Relaxed structures: Fddd TiGe2(111) on Fm-3m Cu(100)

2 cells of TiGe2(111) on 8 of Cu(100), with [1-10] along [011]; the film is strained by +3.5% and +1.5% in the plane and −1.2% along its normal. The learned potential PET-MAD placed the film on the substrate, for up to three pairs of terminations. DFT then relaxed up to 6 Å on each side of the interface, with the rest of the substrate held and the rest of the film rigid, and the same atoms of each slab alone.

The interface (56 Cu, 24 Ge and 12 Ti atoms), relaxed in r2SCAN+rVV10:
92
Lattice="-5.0479 0 0 -2.5239 -10.0957 0 0 0 35.84" pbc="T T F"
Cu -5.048 -7.573 6.585
Cu -2.524 -7.573 6.585
Cu -5.048 -5.049 6.585
Cu -2.524 -5.049 6.585
Cu -5.048 -2.525 6.585
Cu -2.524 -2.525 6.585
Cu -2.524 -0.001 6.585
Cu 0 -0.001 6.585
Cu -6.311 -8.835 8.303
Cu -3.787 -8.835 8.303
Cu -6.311 -6.311 8.303
Cu -3.787 -6.311 8.303
Cu -3.787 -3.787 8.303
Cu -1.263 -3.787 8.303
Cu -3.787 -1.263 8.303
Cu -1.263 -1.263 8.303
Cu -5.047 -7.571 10.081
Cu -2.523 -7.571 10.081
Cu -5.047 -5.047 10.081
Cu -2.523 -5.047 10.081
Cu -5.047 -2.523 10.081
Cu -2.523 -2.523 10.081
Cu -2.523 0.001 10.081
Cu 0.001 0.001 10.081
Cu -6.31 -8.834 11.834
Cu -3.786 -8.834 11.834
Cu -6.31 -6.31 11.834
Cu -3.786 -6.31 11.834
Cu -3.786 -3.786 11.834
Cu -1.262 -3.786 11.834
Cu -3.786 -1.262 11.834
Cu -1.262 -1.262 11.834
Cu -5.091 -10.094 13.614
Cu -5.011 -7.562 13.616
Cu -2.49 -7.56 13.605
Cu -5.005 -5.053 13.62
Cu -2.493 -5.053 13.617
Cu -5.088 -2.518 13.619
Cu -2.567 -2.523 13.611
Cu -0.038 -0.004 13.613
Cu -6.329 -8.826 15.377
Cu -3.784 -8.815 15.371
Cu -6.159 -6.313 15.421
Cu -3.619 -6.298 15.443
Cu -3.788 -3.782 15.416
Cu -1.277 -3.799 15.36
Cu -3.923 -1.264 15.418
Cu -1.426 -1.246 15.404
Cu -5.29 -2.564 17.126
Cu -5.282 -10.042 17.211
Cu -2.849 -10.023 17.211
Cu -4.822 -7.59 17.161
Cu -2.264 -5.017 17.21
Cu -2.178 -7.658 17.338
Cu -4.857 -4.993 17.283
Cu -2.704 -2.543 17.276
Ge -4.173 -1.247 18.717
Ge -3.48 -6.319 18.766
Ge -1.418 -3.628 19.138
Ge -5.413 -8.701 19.317
Ti -1.686 -1.022 19.649
Ti -5.861 -6.125 19.673
Ti -3.031 -8.009 20.747
Ti -4.288 -2.94 20.724
Ge -3.006 -5.195 21
Ge -4.359 -0.195 21.01
Ge -5.593 -7.36 21.939
Ge -1.803 -2.32 21.883
Ge -5.618 -4.681 22.229
Ge -4.346 -9.725 22.253
Ge -3.121 -6.625 23.16
Ge -4.33 -1.581 23.186
Ti -6.928 -9.004 23.52
Ti -3.146 -3.952 23.51
Ti -5.658 -5.969 24.515
Ti -1.872 -0.921 24.515
Ge -4.408 -8.309 24.779
Ge -5.67 -3.261 24.779
Ge -3.158 -5.302 25.795
Ge -4.42 -0.254 25.795
Ge -1.922 -7.663 26.084
Ge -3.184 -2.615 26.084
Ge -4.458 -9.721 26.908
Ge -5.72 -4.673 26.908
Ti -4.481 -7 27.374
Ti -0.695 -1.952 27.374
Ti -6.921 -9.037 28.295
Ti -3.135 -3.989 28.295
Ge -2.056 -6.435 28.652
Ge -3.318 -1.388 28.652
Ge -4.352 -9.181 29.317
Ge -5.614 -4.133 29.317

The strained slab of Fddd TiGe2(111) alone (24 Ge and 12 Ti atoms), relaxed in r2SCAN+rVV10:
36
Lattice="-5.0479 0 0 -2.5239 -10.0957 0 0 0 24" pbc="T T F"
Ge -3.208 -5.66 6.662
Ge -4.47 -0.612 6.661
Ge -5.498 -8.461 7.284
Ge -1.712 -3.414 7.284
Ti -5.686 -5.878 7.718
Ti -1.9 -0.83 7.718
Ti -3.077 -7.948 8.651
Ti -4.339 -2.9 8.651
Ge -3.119 -5.219 9.072
Ge -4.381 -0.172 9.072
Ge -5.627 -7.34 9.884
Ge -1.841 -2.292 9.884
Ge -4.413 -9.685 10.214
Ge -5.674 -4.637 10.214
Ge -3.132 -6.635 11.196
Ge -4.394 -1.587 11.196
Ti -6.948 -8.98 11.489
Ti -3.162 -3.932 11.489
Ti -5.693 -5.942 12.512
Ti -1.907 -0.894 12.512
Ge -4.442 -8.282 12.776
Ge -5.704 -3.234 12.776
Ge -3.192 -5.275 13.792
Ge -4.454 -0.227 13.792
Ge -1.957 -7.636 14.081
Ge -3.219 -2.588 14.081
Ge -4.492 -9.694 14.905
Ge -5.754 -4.646 14.905
Ti -4.515 -6.973 15.371
Ti -0.729 -1.925 15.371
Ti -6.955 -9.01 16.292
Ti -3.169 -3.962 16.292
Ge -2.09 -6.408 16.649
Ge -3.352 -1.361 16.649
Ge -4.386 -9.154 17.314
Ge -5.648 -4.106 17.314
